Relaxed structures: Zn0.1875Cd0.8125Se/Zn0.375Cd0.25Mg0.375Se0.9375Te0.0625 on InP(001)

Each layer is strained to the substrate's lattice, and an alloy is one quasirandom cell.

Bulk Zn0.375Cd0.25Mg0.375Se0.9375Te0.0625, strained in its (001) plane (4 Cd, 6 Mg, 15 Se, 1 Te and 6 Zn atoms), relaxed in r2SCAN+rVV10:
32
Lattice="8.3226 0 0 0 8.3226 0 0 0 11.8352" pbc="T T T"
Mg 4.111 4.204 0.649
Zn 0.025 4.255 0.713
Mg 4.115 8.31 0.666
Mg 0.037 8.149 0.811
Se 6.276 4.191 2.041
Se 2.033 4.19 2.154
Se 6.207 8.313 2.168
Se 2.115 8.301 2.292
Mg 2.079 2.136 3.703
Cd 6.251 2.144 3.717
Mg 2.082 6.186 3.721
Cd 6.221 6.196 3.752
Se 0.056 2.204 5.28
Se 4.112 2.166 5.293
Se 0.058 6.13 5.253
Se 4.084 6.18 5.281
Zn 0.032 4.185 6.745
Zn 4.135 4.193 6.71
Cd 0.037 8.317 6.725
Mg 4.125 8.318 6.686
Se 6.235 4.28 8.029
Se 2.101 4.176 8.143
Se 6.182 8.182 8.17
Se 2.145 8.307 8.292
Zn 2.155 2.119 9.53
Cd 6.17 2.112 9.519
Zn 2.099 6.203 9.6
Zn 6.258 6.192 9.597
Se 0.017 6.171 10.99
Se 4.172 6.243 10.957
Te 0.097 2.1 11.11
Se 4.051 2.098 11.064

A superlattice of the two layers (26 Cd, 11 Mg, 47 Se, 1 Te and 11 Zn atoms), relaxed in r2SCAN:
96
Lattice="8.3226 0 0 0 8.3226 0 0 0 36.4133" pbc="T T T"
Cd 0.006 4.159 0.74
Zn 0.018 0.024 0.776
Cd 4.153 0.036 0.822
Cd 4.146 4.133 0.839
Se 1.95 0.022 2.285
Se 6.376 0.022 2.251
Se 2.039 4.163 2.396
Se 6.273 4.162 2.365
Cd 6.327 2.057 3.931
Cd 1.986 6.287 3.934
Cd 6.323 6.289 3.906
Cd 1.98 2.06 3.957
Se 4.161 2.08 5.412
Se 4.162 6.258 5.399
Se 8.305 2.094 5.679
Se 8.306 6.26 5.658
Cd 4.149 0.003 7.003
Zn 8.301 0.01 7.011
Cd 4.15 4.173 6.999
Zn 8.301 4.185 7.019
Se 1.955 0.007 8.448
Se 6.337 0.006 8.456
Se 1.952 4.173 8.473
Se 6.341 4.172 8.481
Cd 2.001 2.074 10.071
Cd 6.308 2.074 10.075
Cd 2.002 6.266 10.076
Cd 6.306 6.265 10.08
Se 4.155 2.08 11.581
Se 4.154 6.254 11.585
Se 8.316 1.979 11.776
Se 8.315 6.359 11.778
Cd 4.163 0.006 13.208
Zn 8.31 0.007 13.235
Cd 4.168 4.166 13.176
Cd 8.315 4.169 13.236
Se 1.968 0.002 14.683
Se 6.346 0.001 14.703
Se 2.099 4.167 14.791
Se 6.223 4.168 14.811
Cd 2.049 2.053 16.338
Cd 2.051 6.276 16.345
Cd 6.281 2.054 16.365
Cd 6.28 6.275 16.375
Se 4.155 2.037 17.913
Se 4.154 6.29 17.928
Se 0.016 2.118 18.009
Se 0.018 6.208 18.023
Mg 4.145 4.156 19.314
Mg 4.143 0.008 19.446
Zn 0.028 4.158 19.386
Mg 0.025 0.011 19.461
Se 6.287 4.15 20.717
Se 2.05 4.139 20.799
Se 6.242 0.009 20.881
Se 2.087 0.02 20.966
Mg 2.074 6.184 22.323
Mg 2.086 2.139 22.403
Cd 6.244 2.145 22.431
Cd 6.253 6.177 22.4
Se 0.086 6.12 23.898
Se 4.081 6.166 23.886
Se 4.106 2.139 23.98
Se 0.064 2.195 23.958
Zn 4.131 4.195 25.341
Mg 4.14 8.271 25.332
Zn 0.038 4.183 25.395
Cd 0.051 8.298 25.384
Se 6.23 4.274 26.65
Se 2.108 4.168 26.773
Se 6.186 8.163 26.818
Se 2.167 8.294 26.941
Cd 6.158 2.111 28.143
Zn 2.166 2.119 28.167
Zn 2.108 6.179 28.229
Zn 6.255 6.16 28.232
Se 0.021 6.14 29.592
Se 4.173 6.185 29.59
Te 0.095 2.116 29.719
Se 4.053 2.108 29.706
Mg 4.115 8.278 31.062
Mg 4.117 4.184 31.171
Zn 0.035 4.254 31.181
Mg 0.037 8.135 31.183
Se 6.303 4.197 32.529
Se 6.211 8.295 32.506
Se 2.108 8.277 32.646
Se 2.014 4.207 32.664
Mg 2.046 2.066 34.088
Cd 6.279 2.071 34.096
Mg 2.067 6.259 34.186
Cd 6.247 6.261 34.171
Se 4.107 2.096 35.588
Se 0.055 1.969 35.69
Se 4.109 6.235 35.679
Se 0.044 6.372 35.731
